Relaxed point defects in Mg2CdZnSe4 (I-42m)

Each is one defect in a periodic cell, named by the atoms that it adds and removes. Nearby atoms may have rearranged, and its site needn't be the most stable one. Unless it was free, the lattice is the bulk crystal's, which may come from another functional.

Sn in place of one Mg atom (Cd6Mg11Se24SnZn6), relaxed in HSE06:
48
Lattice="2.9591 -8.8773 -5.8528 2.9591 8.8773 -5.8528 8.8773 -2.9591 5.8528" pbc="T T T"
Mg 5.902 -2.955 -8.778
Sn 5.923 2.953 -8.758
Se 7.35 -4.522 -7.389
Se 10.412 -1.432 -7.352
Se 4.522 -1.361 -7.346
Se 7.475 1.242 -7.12
Se 4.351 4.65 -7.125
Zn 5.96 -5.908 -5.924
Cd 8.859 -2.971 -5.865
Zn 11.778 -0.014 -5.899
Zn 5.915 -0.076 -5.779
Cd 8.941 2.949 -5.762
Zn 5.908 5.966 -5.781
Se 4.666 -4.352 -4.559
Se 13.08 -1.558 -4.53
Se 7.289 -7.322 -4.407
Se 10.374 -4.563 -4.389
Se 4.515 1.372 -4.368
Se 7.32 4.516 -4.388
Se 4.483 7.362 -4.355
Se 7.361 -1.426 -4.331
Se 10.492 1.366 -4.331
Mg 5.934 -8.892 -2.93
Mg 8.834 -5.945 -2.926
Mg 11.763 -3.01 -2.937
Mg 5.952 -2.948 -2.885
Mg 2.955 -0.012 -2.91
Mg 8.901 -0.006 -2.896
Mg 5.945 2.935 -2.95
Mg 11.813 2.99 -2.907
Mg 8.866 5.913 -2.931
Se 10.244 -7.479 -1.46
Se 4.343 -1.579 -1.454
Se 7.47 1.537 -1.464
Se 1.548 1.555 -1.475
Se 10.219 4.336 -1.481
Se 7.476 -4.383 -1.437
Se 10.275 -1.58 -1.438
Cd 11.809 -5.865 -0.064
Zn 8.867 -2.966 0.02
Cd 5.905 -0.009 -0.001
Zn 8.848 2.943 0.012
Cd 11.77 -0.029 0.092
Se 10.274 -4.364 1.481
Se 7.463 -1.563 1.471
Se 10.222 1.566 1.52
Mg 8.839 -0.009 2.95
Cd 8.868 -3.008 5.79

Sb in place of one Mg atom (Cd6Mg11SbSe24Zn6, charge +3), relaxed in r2SCAN+rVV10:
48
Lattice="2.9591 -8.8773 -5.8528 2.9591 8.8773 -5.8528 8.8773 -2.9591 5.8528" pbc="T T T"
Mg 5.918 -3.017 -8.769
Se 4.538 -1.415 -7.326
Se 10.448 -1.405 -7.263
Se 7.297 1.432 -7.302
Se 4.541 4.471 -7.289
Se 7.279 -4.512 -7.236
Zn 6 -6.085 -5.917
Cd 8.887 -2.978 -5.817
Zn 5.769 -0.059 -5.768
Se 7.333 -7.33 -4.365
Se 4.491 -4.54 -4.426
Se 10.495 -4.494 -4.402
Se 7.294 -1.382 -4.436
Se 13.28 -1.383 -4.433
Se 4.517 1.429 -4.366
Se 10.395 1.387 -4.4
Se 4.529 7.251 -4.379
Se 7.319 4.509 -4.324
Mg 5.99 -8.954 -2.989
Mg 8.92 -5.896 -2.969
Sb 2.959 -5.916 -2.94
Mg 11.804 -2.994 -2.853
Mg 5.968 -2.89 -2.863
Mg 2.959 0.005 -2.927
Mg 8.812 0.015 -2.921
Mg 5.889 2.974 -2.853
Se 10.294 -7.485 -1.505
Se 7.508 -4.356 -1.504
Se 4.349 -1.553 -1.464
Se 10.229 -1.567 -1.506
Se 1.545 1.564 -1.486
Se 7.468 1.575 -1.448
Se 10.287 4.323 -1.442
Zn 8.801 -8.727 -0.094
Cd 11.702 -5.815 -0.095
Cd 0.134 -0.122 -0.108
Zn 8.849 -2.943 -0.008
Cd 5.948 -0.003 0.004
Zn 8.863 2.94 0
Cd 6.004 -5.768 0.074
Zn 3.119 -2.9 0.091
Cd 11.705 -0.134 0.074
Se 10.288 1.571 1.436
Se 10.259 -4.327 1.466
Se 7.475 -1.578 1.458
Mg 8.822 -5.883 2.843
Mg 8.884 -0.005 2.868
Mg 5.953 -2.947 2.96

Sb in place of one Mg atom (Cd6Mg11SbSe24Zn6, charge +1), loosely relaxed in r2SCAN+rVV10:
48
Lattice="2.9591 -8.8773 -5.8528 2.9591 8.8773 -5.8528 8.8773 -2.9591 5.8528" pbc="T T T"
Mg 5.919 -2.979 -8.77
Sb 5.951 2.941 -8.742
Se 7.34 -4.526 -7.333
Se 4.55 -1.376 -7.327
Se 10.453 -1.44 -7.311
Se 4.41 4.617 -7.171
Se 7.473 1.244 -7.147
Zn 5.983 -5.957 -5.907
Cd 8.881 -2.98 -5.845
Zn 5.903 -0.079 -5.765
Se 4.616 -4.402 -4.528
Se 13.166 -1.5 -4.511
Se 7.307 -7.321 -4.389
Se 10.435 -4.543 -4.39
Se 7.345 -1.432 -4.353
Se 4.537 1.387 -4.381
Se 7.332 4.508 -4.381
Se 4.515 7.314 -4.366
Se 10.482 1.357 -4.349
Mg 5.981 -8.937 -2.945
Mg 8.872 -5.926 -2.936
Mg 11.802 -3.001 -2.909
Mg 5.956 -2.941 -2.864
Mg 2.97 0.001 -2.92
Mg 8.882 -0.009 -2.902
Mg 5.939 2.949 -2.922
Se 10.266 -7.488 -1.47
Se 4.348 -1.569 -1.451
Se 10.273 -1.583 -1.457
Se 1.566 1.566 -1.47
Se 7.486 1.553 -1.458
Se 10.253 4.332 -1.458
Se 7.49 -4.383 -1.444
Zn 8.831 -8.847 -0.058
Cd 11.776 -5.842 -0.078
Cd 0.059 -0.074 -0.077
Zn 8.865 -2.957 0.006
Cd 5.923 0.003 -0.002
Zn 8.865 2.94 0.01
Cd 6.001 -5.905 0.091
Zn 3.013 -2.917 0.071
Cd 11.767 -0.061 0.075
Se 10.274 -4.341 1.471
Se 7.478 -1.566 1.457
Se 10.259 1.566 1.484
Mg 8.854 -5.882 2.907
Mg 5.939 -2.969 2.925
Mg 8.868 -0.008 2.921

Sb in place of one Mg atom (Cd6Mg11SbSe24Zn6, charge -1), loosely relaxed in r2SCAN+rVV10:
48
Lattice="2.9591 -8.8773 -5.8528 2.9591 8.8773 -5.8528 8.8773 -2.9591 5.8528" pbc="T T T"
Mg 5.894 -2.992 -8.881
Sb 5.278 2.741 -8.171
Se 7.375 -4.47 -7.399
Se 4.541 -1.425 -7.353
Se 10.381 -1.331 -7.325
Se 7.389 1.235 -7.088
Se 4.15 5.046 -6.964
Cd 3.24 2.555 -6.142
Zn 5.981 -5.816 -5.918
Cd 3.052 -3.025 -5.857
Cd 8.936 -3.002 -5.855
Cd 8.858 2.965 -5.766
Zn 5.932 -0.187 -5.745
Se 4.555 -4.595 -4.458
Se 13.076 -1.517 -4.548
Se 7.358 -7.279 -4.449
Se 10.485 -4.575 -4.395
Se 10.474 1.399 -4.353
Se 7.272 4.569 -4.392
Se 7.365 -1.532 -4.319
Se 4.594 1.26 -4.272
Se 4.501 7.474 -4.302
Mg 5.866 -3.078 -2.956
Mg 5.939 -8.744 -2.935
Mg 8.889 -5.912 -2.937
Mg 11.805 -2.959 -2.883
Mg 2.934 -0.063 -2.895
Mg 8.863 0 -2.938
Mg 5.939 2.949 -2.937
Mg 8.801 5.985 -2.915
Se 10.297 -7.475 -1.502
Se 4.411 -1.569 -1.455
Se 10.118 -1.648 -1.495
Se 1.606 1.583 -1.497
Se 7.528 1.594 -1.475
Se 10.185 4.449 -1.465
Se 7.431 -4.432 -1.443
Zn 8.862 -8.817 -0.07
Cd 0.045 0.027 -0.076
Zn 8.79 -3.001 0.009
Cd 5.97 0.025 -0.034
Zn 8.984 2.895 0.047
Zn 2.968 -2.764 0.083
Se 10.298 -4.355 1.386
Se 10.381 1.408 1.361
Se 7.455 -1.567 1.478
Mg 8.801 -5.753 2.875
Mg 8.917 0.014 2.878

Sb in place of one Mg atom (Cd6Mg11SbSe24Zn6, atomic moments summing to 0.5 μB), loosely relaxed in r2SCAN+rVV10:
48
Lattice="2.9591 -8.8773 -5.8528 2.9591 8.8773 -5.8528 8.8773 -2.9591 5.8528" pbc="T T T"
Mg 5.916 -2.982 -8.786
Se 7.364 -4.549 -7.388
Se 4.504 -1.392 -7.372
Se 10.467 -1.46 -7.3
Se 7.484 1.108 -7.116
Se 4.297 4.65 -7.123
Zn 5.96 -5.998 -6.007
Cd 8.862 -2.988 -5.856
Cd 14.728 -2.919 -5.808
Zn 5.862 -0.154 -5.776
Zn 11.849 -0.069 -5.819
Cd 8.918 2.919 -5.808
Zn 5.873 5.965 -5.783
Se 4.662 -4.362 -4.721
Se 7.295 -7.325 -4.435
Se 10.453 -4.519 -4.391
Se 4.52 1.347 -4.388
Se 10.459 1.349 -4.357
Se 7.309 4.504 -4.42
Se 4.485 7.355 -4.357
Se 7.323 -1.469 -4.329
Se 13.308 -1.302 -4.339
Mg 8.872 -5.934 -2.98
Mg 11.88 -2.901 -3
Mg 5.955 2.917 -2.966
Mg 11.774 2.986 -2.952
Mg 6.003 -8.95 -2.95
Mg 5.896 -3.034 -2.9
Mg 2.951 -0.056 -2.941
Mg 8.879 -0.025 -2.916
Mg 8.871 5.877 -2.934
Sb 3.476 -5.501 -2.483
Se 10.197 -7.541 -1.518
Se 7.482 -4.424 -1.469
Se 4.327 -1.612 -1.459
Se 10.263 -1.616 -1.48
Se 1.533 1.496 -1.511
Se 7.482 1.535 -1.462
Se 10.254 4.356 -1.441
Cd 11.717 -5.887 -0.175
Zn 8.858 -2.994 -0.029
Cd 5.909 -0.034 -0.024
Zn 8.859 2.946 0.002
Cd 11.741 -0.1 0.066
Se 10.259 -4.388 1.435
Se 7.465 -1.605 1.435
Se 10.237 1.546 1.485
Mg 8.847 -0.037 2.915

Sb in place of one Mg atom (Cd12Mg23SbSe48Zn12, charge +2, atomic moments summing to 0.7 μB), relaxed in r2SCAN+rVV10:
96
Lattice="-8.8773 -8.8773 -5.8528 8.8773 -8.8773 -5.8528 5.9182 -5.9182 11.7056" pbc="T T T"
Sb -0.004 -14.8 -8.775
Se 4.549 -13.226 -7.328
Se 1.454 -16.401 -7.219
Se -1.461 -13.191 -7.223
Cd 3.066 -14.71 -5.761
Zn 0.088 -11.76 -5.768
Zn 5.936 -11.835 -5.838
Cd 2.947 -8.86 -5.839
Se 7.273 -7.374 -4.486
Se 1.403 -19.151 -4.398
Se 4.544 -16.377 -4.384
Se -4.531 -13.22 -4.373
Se 1.402 -13.237 -4.363
Se 7.314 -13.237 -4.396
Se -1.411 -10.446 -4.388
Se 4.518 -10.441 -4.407
Se -4.512 -7.316 -4.383
Se 1.378 -7.315 -4.396
Mg -5.866 -8.931 -2.974
Mg 2.944 -17.738 -2.937
Mg 0.003 -14.794 -2.887
Mg 5.929 -14.791 -2.926
Mg 8.868 -11.862 -2.921
Mg -2.957 -11.843 -2.903
Mg 2.975 -11.827 -2.905
Mg 0.002 -8.882 -2.924
Mg 5.867 -8.929 -2.879
Mg -2.928 -5.923 -2.93
Mg 2.924 -5.915 -2.934
Se 4.358 -19.318 -1.492
Se 7.505 -16.187 -1.475
Se -1.562 -13.4 -1.453
Se 4.359 -13.409 -1.465
Se 1.562 -10.277 -1.47
Se 7.472 -10.286 -1.465
Se -1.557 -7.488 -1.466
Se 4.326 -7.485 -1.483
Se 1.56 -4.35 -1.461
Se 1.571 -16.195 -1.45
Se -4.352 -10.27 -1.446
Zn 2.874 -20.621 -0.085
Cd 5.83 -17.648 -0.094
Zn 2.944 -14.772 -0.004
Zn 8.877 -14.786 0
Cd 5.899 -11.851 0.019
Cd 0.007 -11.838 -0.001
Zn -2.927 -8.883 -0.006
Zn 2.94 -8.893 -0.003
Cd 0.006 -5.928 -0.001
Zn 2.965 -2.979 -0.011
Zn 8.771 -8.954 0.084
Cd 5.811 -6.009 0.092
Se 7.512 -19.257 1.377
Se 10.268 -16.195 1.449
Se 4.348 -16.165 1.475
Se 1.566 -13.394 1.465
Se 7.489 -13.398 1.46
Se -1.554 -10.276 1.458
Se 4.352 -10.264 1.456
Se 1.573 -7.484 1.456
Se 7.476 -7.475 1.496
Se 1.567 -1.592 1.473
Mg 2.903 -17.708 2.87
Mg 0.014 -14.81 2.901
Mg 5.919 -14.765 2.925
Mg 11.836 -14.796 2.903
Mg -2.956 -11.842 2.89
Mg 2.958 -11.828 2.918
Mg 8.874 -11.834 2.921
Mg 0.009 -8.882 2.907
Mg 5.901 -8.894 2.949
Mg 2.949 -5.927 2.936
Mg 8.924 -17.7 2.979
Se 1.397 -16.36 4.402
Se 7.306 -16.346 4.385
Se -1.393 -13.238 4.364
Se 4.519 -13.218 4.382
Se 10.44 -13.244 4.384
Se 7.317 -10.451 4.387
Se 1.394 -10.432 4.397
Se 4.526 -7.309 4.389
Se 1.391 -4.528 4.392
Cd 2.976 -14.787 5.835
Zn 0.074 -11.924 5.781
Zn 5.914 -11.835 5.844
Cd 8.852 -8.868 5.84
Zn 5.925 -5.927 5.848
Cd 2.962 -2.98 5.847
Cd 2.981 -8.874 5.852
Se 4.529 -10.446 7.307
Se 10.422 -10.443 7.315
Se 7.309 -7.317 7.319
Se 4.525 -4.533 7.307
Mg 5.918 -8.889 8.768
Se 4.337 -7.491 10.226
Cd 6.004 -6.022 11.61

Sb in place of one Mg atom (Cd6Mg11SbSe24Zn6, charge +3), relaxed in HSE06:
48
Lattice="2.9591 -8.8773 -5.8528 2.9591 8.8773 -5.8528 8.8773 -2.9591 5.8528" pbc="T T T"
Mg 5.917 -3.019 -8.769
Se 4.534 -1.425 -7.327
Se 10.439 -1.407 -7.274
Se 7.292 1.443 -7.318
Se 4.544 4.464 -7.31
Se 7.282 -4.511 -7.246
Zn 6.01 -6.092 -5.925
Cd 8.884 -2.98 -5.82
Zn 5.762 -0.068 -5.752
Se 7.343 -7.336 -4.358
Se 4.475 -4.541 -4.402
Se 10.495 -4.491 -4.4
Se 7.294 -1.392 -4.422
Se 13.294 -1.375 -4.412
Se 4.511 1.435 -4.353
Se 10.386 1.39 -4.396
Se 4.529 7.247 -4.375
Se 7.327 4.503 -4.312
Mg 5.991 -8.954 -2.998
Mg 8.92 -5.892 -2.973
Sb 2.957 -5.917 -2.935
Mg 2.956 0.008 -2.928
Mg 8.808 0.014 -2.918
Mg 5.892 2.973 -2.851
Mg 11.803 -2.998 -2.848
Mg 5.967 -2.888 -2.85
Se 10.296 -7.479 -1.519
Se 7.508 -4.357 -1.509
Se 10.231 -1.565 -1.513
Se 4.353 -1.539 -1.473
Se 1.539 1.564 -1.495
Se 7.461 1.57 -1.453
Se 10.295 4.331 -1.452
Zn 8.791 -8.72 -0.108
Cd 11.695 -5.815 -0.1
Cd 0.141 -0.126 -0.109
Zn 8.852 -2.941 -0.006
Cd 5.947 -0.004 0.005
Zn 8.871 2.939 -0.006
Cd 6.008 -5.762 0.076
Zn 3.139 -2.895 0.096
Cd 11.701 -0.139 0.08
Se 10.292 1.566 1.444
Se 10.265 -4.33 1.472
Se 7.468 -1.574 1.462
Mg 8.82 -5.879 2.833
Mg 8.879 -0.006 2.865
Mg 5.954 -2.944 2.962

Sb in place of one Mg atom (Cd6Mg11SbSe24Zn6, charge +2, atomic moments summing to 0.7 μB), loosely relaxed in HSE06:
48
Lattice="2.9591 -8.8773 -5.8528 2.9591 8.8773 -5.8528 8.8773 -2.9591 5.8528" pbc="T T T"
Mg 5.915 -2.995 -8.771
Se 7.304 -4.519 -7.293
Se 4.534 -1.396 -7.336
Se 10.438 -1.412 -7.298
Se 7.357 1.37 -7.258
Se 4.485 4.533 -7.266
Zn 5.978 -6.016 -5.904
Cd 8.877 -2.977 -5.837
Zn 5.829 -0.052 -5.777
Se 7.32 -7.326 -4.372
Se 4.535 -4.473 -4.449
Se 10.46 -4.514 -4.397
Se 7.313 -1.4 -4.398
Se 13.229 -1.425 -4.45
Se 4.515 1.415 -4.367
Se 10.43 1.383 -4.379
Se 4.517 7.287 -4.371
Se 7.322 4.51 -4.348
Mg 5.971 -8.932 -2.969
Mg 8.894 -5.907 -2.957
Sb 2.97 -5.915 -2.93
Mg 11.798 -2.993 -2.887
Mg 5.958 -2.908 -2.869
Mg 2.958 0.003 -2.925
Mg 8.842 0.009 -2.918
Mg 5.91 2.962 -2.889
Se 10.284 -7.477 -1.5
Se 7.495 -4.363 -1.488
Se 4.35 -1.555 -1.469
Se 10.252 -1.566 -1.493
Se 1.55 1.563 -1.484
Se 7.468 1.56 -1.46
Se 10.277 4.339 -1.461
Zn 8.821 -8.784 -0.077
Cd 11.745 -5.837 -0.086
Cd 0.088 -0.086 -0.083
Zn 8.86 -2.949 -0.001
Cd 5.932 -0.003 0.003
Zn 8.869 2.941 -0.003
Cd 5.99 -5.827 0.066
Zn 3.06 -2.912 0.068
Cd 11.74 -0.088 0.064
Se 10.274 -4.342 1.468
Se 7.472 -1.569 1.463
Se 10.276 1.566 1.465
Mg 8.838 -5.879 2.868
Mg 5.939 -2.951 2.943
Mg 8.874 -0.007 2.893

Sb in place of one Mg atom (Cd6Mg11SbSe24Zn6, charge +1), relaxed in HSE06:
48
Lattice="2.9591 -8.8773 -5.8528 2.9591 8.8773 -5.8528 8.8773 -2.9591 5.8528" pbc="T T T"
Mg 5.92 -2.981 -8.77
Sb 5.951 2.947 -8.748
Se 7.339 -4.526 -7.336
Se 4.543 -1.388 -7.334
Se 10.449 -1.437 -7.314
Se 7.456 1.261 -7.17
Se 4.413 4.598 -7.196
Zn 5.975 -5.959 -5.907
Cd 8.882 -2.983 -5.846
Zn 5.894 -0.076 -5.77
Se 4.603 -4.409 -4.506
Se 13.181 -1.49 -4.483
Se 7.315 -7.324 -4.386
Se 10.435 -4.542 -4.384
Se 7.347 -1.43 -4.353
Se 4.533 1.391 -4.368
Se 7.332 4.506 -4.374
Se 4.512 7.316 -4.36
Se 10.477 1.36 -4.344
Mg 5.98 -8.931 -2.946
Mg 8.874 -5.928 -2.936
Mg 11.804 -3.003 -2.907
Mg 5.958 -2.938 -2.868
Mg 2.97 -0.002 -2.919
Mg 8.881 -0.009 -2.9
Mg 5.94 2.947 -2.918
Se 10.275 -7.482 -1.478
Se 7.493 -4.38 -1.455
Se 4.352 -1.567 -1.459
Se 10.278 -1.581 -1.462
Se 7.482 1.547 -1.462
Se 1.562 1.561 -1.482
Se 10.26 4.339 -1.464
Zn 8.839 -8.847 -0.053
Cd 11.78 -5.848 -0.073
Cd 0.058 -0.069 -0.074
Zn 8.87 -2.957 0.01
Cd 5.925 -0.003 -0.001
Zn 8.87 2.939 0.008
Cd 6 -5.901 0.083
Zn 3.005 -2.921 0.064
Cd 11.769 -0.06 0.079
Se 10.281 -4.348 1.478
Se 7.474 -1.564 1.465
Se 10.262 1.562 1.493
Mg 8.853 -5.881 2.908
Mg 5.937 -2.966 2.926
Mg 8.865 -0.009 2.921

Sb in place of one Mg atom (Cd6Mg11SbSe24Zn6, atomic moments summing to 0.5 μB), relaxed in HSE06:
48
Lattice="2.9591 -8.8773 -5.8528 2.9591 8.8773 -5.8528 8.8773 -2.9591 5.8528" pbc="T T T"
Mg 5.912 -2.98 -8.785
Se 7.362 -4.543 -7.391
Se 4.497 -1.396 -7.376
Se 10.457 -1.454 -7.311
Se 7.476 1.142 -7.135
Se 4.314 4.639 -7.136
Zn 5.962 -5.995 -5.999
Cd 8.866 -2.99 -5.858
Cd 14.73 -2.916 -5.809
Zn 5.867 -0.151 -5.782
Zn 11.856 -0.075 -5.818
Cd 8.924 2.925 -5.802
Zn 5.885 5.966 -5.788
Se 4.653 -4.37 -4.693
Se 7.301 -7.336 -4.431
Se 10.443 -4.527 -4.386
Se 4.516 1.349 -4.382
Se 10.464 1.351 -4.351
Se 7.313 4.499 -4.41
Se 4.483 7.352 -4.357
Se 7.331 -1.469 -4.327
Se 13.308 -1.311 -4.324
Mg 5.993 -8.945 -2.95
Mg 8.867 -5.939 -2.979
Mg 11.874 -2.908 -3.003
Mg 5.95 2.917 -2.962
Mg 5.901 -3.027 -2.905
Mg 2.947 -0.054 -2.943
Mg 8.881 -0.023 -2.914
Mg 11.78 2.985 -2.945
Mg 8.871 5.88 -2.93
Sb 3.45 -5.513 -2.505
Se 10.202 -7.537 -1.522
Se 7.479 -4.422 -1.477
Se 4.333 -1.605 -1.476
Se 10.264 -1.616 -1.484
Se 1.531 1.499 -1.516
Se 7.477 1.533 -1.468
Se 10.262 4.36 -1.45
Cd 11.724 -5.896 -0.164
Zn 8.857 -2.994 -0.019
Cd 5.909 -0.036 -0.028
Zn 8.867 2.947 -0.001
Cd 11.743 -0.096 0.065
Se 10.265 -4.397 1.443
Se 7.456 -1.599 1.443
Se 10.24 1.541 1.494
Mg 8.843 -0.038 2.915

Sb in place of one Mg atom (Cd6Mg11SbSe24Zn6, charge -1), relaxed in HSE06:
48
Lattice="2.9591 -8.8773 -5.8528 2.9591 8.8773 -5.8528 8.8773 -2.9591 5.8528" pbc="T T T"
Mg 5.889 -2.994 -8.874
Sb 5.284 2.728 -8.182
Se 7.377 -4.478 -7.409
Se 4.533 -1.425 -7.359
Se 10.378 -1.335 -7.333
Se 7.372 1.251 -7.107
Se 4.156 5.021 -6.981
Cd 3.237 2.572 -6.135
Zn 5.964 -5.81 -5.912
Cd 3.054 -3.032 -5.853
Cd 8.928 -2.998 -5.856
Cd 8.861 2.966 -5.779
Zn 5.925 -0.183 -5.748
Se 13.085 -1.511 -4.524
Se 7.353 -7.281 -4.448
Se 4.546 -4.588 -4.436
Se 10.475 -4.569 -4.389
Se 7.285 4.567 -4.387
Se 7.372 -1.522 -4.312
Se 4.581 1.269 -4.274
Se 10.467 1.412 -4.345
Se 4.496 7.463 -4.302
Mg 5.872 -3.077 -2.963
Mg 5.932 -8.746 -2.935
Mg 8.889 -5.921 -2.939
Mg 11.807 -2.961 -2.886
Mg 2.933 -0.062 -2.893
Mg 8.869 0.004 -2.936
Mg 5.945 2.948 -2.942
Mg 8.81 5.988 -2.916
Se 10.297 -7.477 -1.5
Se 7.439 -4.428 -1.455
Se 4.417 -1.568 -1.471
Se 10.136 -1.64 -1.497
Se 1.599 1.582 -1.502
Se 7.523 1.587 -1.478
Se 10.193 4.45 -1.467
Zn 8.855 -8.821 -0.056
Cd 0.041 0.031 -0.069
Zn 8.808 -3.007 0.012
Cd 5.963 0.021 -0.035
Zn 8.982 2.897 0.048
Zn 2.971 -2.774 0.076
Se 10.312 -4.367 1.397
Se 10.385 1.406 1.368
Se 7.461 -1.562 1.477
Mg 8.803 -5.752 2.88
Mg 8.917 0.018 2.881

Ti in place of one Cd atom (Cd5Mg12Se24TiZn6, atomic moments summing to 1.6 μB), relaxed in r2SCAN+rVV10:
48
Lattice="2.9591 -8.8773 -5.8528 2.9591 8.8773 -5.8528 8.8773 -2.9591 5.8528" pbc="T T T"
Mg 5.921 -2.956 -8.785
Mg 5.913 2.949 -8.79
Se 7.306 -4.524 -7.317
Se 4.518 -1.399 -7.318
Se 10.429 -1.402 -7.327
Se 7.308 1.389 -7.315
Se 4.522 4.51 -7.321
Cd 8.873 -2.961 -5.857
Zn 5.91 -0.005 -5.851
Cd 8.872 2.951 -5.853
Zn 5.91 -5.912 -5.847
Se 7.314 -7.311 -4.392
Se 4.519 -4.516 -4.386
Se 10.435 -4.525 -4.393
Se 7.316 -1.395 -4.392
Se 13.25 -1.419 -4.431
Se 4.52 1.397 -4.388
Se 10.445 1.39 -4.394
Se 7.313 4.519 -4.389
Se 4.502 7.325 -4.43
Mg 5.909 -8.883 -2.94
Mg 8.873 -5.916 -2.924
Mg 5.924 -2.958 -2.924
Mg 11.839 -2.955 -2.936
Mg 2.958 0.008 -2.918
Mg 8.882 -0.002 -2.926
Mg 5.917 2.958 -2.921
Mg 11.832 2.957 -2.921
Mg 8.882 5.908 -2.921
Se 10.274 -7.479 -1.467
Se 7.479 -4.357 -1.453
Se 4.361 -1.562 -1.464
Se 10.276 -1.568 -1.464
Se 7.484 1.561 -1.462
Se 1.539 1.539 -1.426
Se 10.289 4.364 -1.429
Zn 8.875 -8.88 -0.017
Cd 11.832 -5.915 0
Zn 2.968 -2.966 -0.012
Zn 8.881 -2.961 0.006
Cd 5.921 -0.002 0.005
Cd 11.837 -0.004 -0.004
Zn 8.873 2.946 0.011
Ti 11.833 5.909 -0.002
Se 10.274 -4.356 1.471
Se 7.484 -1.568 1.466
Se 10.277 1.55 1.468
Mg 8.884 -0.008 2.935

Ti in place of one Cd atom (Cd5Mg12Se24TiZn6, charge -2), relaxed in r2SCAN+rVV10:
48
Lattice="2.9591 -8.8773 -5.8528 2.9591 8.8773 -5.8528 8.8773 -2.9591 5.8528" pbc="T T T"
Mg 5.946 -2.905 -8.823
Mg 8.779 -0.057 -8.819
Mg 5.864 2.866 -8.809
Se 7.329 -4.496 -7.354
Se 4.511 -1.413 -7.318
Se 10.432 -1.369 -7.35
Se 7.303 1.382 -7.291
Se 4.554 4.496 -7.318
Cd 8.896 -2.934 -5.86
Zn 5.966 -5.865 -5.825
Cd 2.939 -2.955 -5.812
Zn 11.904 -0.077 -5.801
Zn 5.893 -0.017 -5.85
Cd 2.973 2.965 -5.844
Cd 8.86 2.954 -5.788
Zn 5.827 5.997 -5.763
Se 13.395 -1.582 -4.559
Se 4.303 7.484 -4.551
Se 7.281 -7.341 -4.364
Se 4.49 -4.55 -4.364
Se 10.423 -4.534 -4.367
Se 7.286 -1.409 -4.374
Se 4.5 1.36 -4.364
Se 10.474 1.365 -4.393
Se 7.293 4.563 -4.371
Mg 11.91 -2.945 -2.989
Mg 8.856 -5.945 -2.919
Mg 5.874 -2.968 -2.915
Mg 2.927 -0.04 -2.888
Mg 8.875 0.001 -2.944
Mg 11.862 2.932 -2.91
Mg 5.923 2.953 -2.944
Mg 8.9 5.922 -2.891
Se 7.453 -4.373 -1.477
Se 10.311 -1.565 -1.515
Se 7.444 1.523 -1.461
Se 1.606 1.621 -1.47
Se 10.214 4.254 -1.462
Se 10.257 -7.479 -1.449
Se 4.33 -1.582 -1.442
Zn 8.889 -2.962 -0.063
Zn 8.823 2.888 0.047
Cd 5.906 -0.048 0.061
Se 10.235 -4.337 1.473
Se 7.523 -1.611 1.474
Se 10.268 1.535 1.503
Mg 8.836 -0.01 2.955
Ti 8.859 -2.965 5.417

Ti in place of one Cd atom (Cd5Mg12Se24TiZn6, charge -1, atomic moments summing to 2.1 μB), relaxed in r2SCAN+rVV10:
48
Lattice="2.9591 -8.8773 -5.8528 2.9591 8.8773 -5.8528 8.8773 -2.9591 5.8528" pbc="T T T"
Mg 5.917 -2.958 -8.794
Mg 5.913 2.95 -8.79
Se 7.309 -4.52 -7.329
Se 4.517 -1.401 -7.322
Se 10.443 -1.39 -7.332
Se 7.312 1.391 -7.314
Se 4.522 4.513 -7.327
Zn 5.916 -5.904 -5.853
Zn 5.909 -0.007 -5.853
Cd 2.96 -2.953 -5.829
Cd 8.881 -2.955 -5.847
Cd 2.964 2.961 -5.839
Cd 8.876 2.958 -5.844
Se 7.302 -7.301 -4.388
Se 4.528 -4.526 -4.38
Se 10.437 -4.54 -4.388
Se 7.305 -1.393 -4.387
Se 13.264 -1.435 -4.425
Se 4.523 1.387 -4.385
Se 10.446 1.382 -4.394
Se 7.302 4.524 -4.391
Se 4.484 7.34 -4.427
Mg 5.911 -8.884 -2.942
Mg 8.872 -5.923 -2.925
Mg 5.917 -2.957 -2.924
Mg 11.839 -2.964 -2.944
Mg 2.958 0.006 -2.918
Mg 8.878 -0.006 -2.932
Mg 11.829 2.949 -2.927
Mg 5.914 2.956 -2.928
Mg 8.875 5.906 -2.927
Se 10.28 -7.475 -1.465
Se 7.484 -4.352 -1.46
Se 4.356 -1.564 -1.464
Se 10.282 -1.566 -1.472
Se 7.489 1.565 -1.472
Se 1.538 1.537 -1.426
Se 10.288 4.363 -1.441
Zn 8.895 -8.883 -0.004
Zn 2.953 -2.951 -0.005
Zn 8.888 -2.959 0.003
Cd 5.925 0.004 0.018
Zn 8.875 2.946 0.007
Se 10.264 -4.351 1.478
Se 7.49 -1.58 1.471
Se 10.264 1.552 1.472
Mg 8.88 -0.01 2.935
Ti 8.868 -2.972 5.831
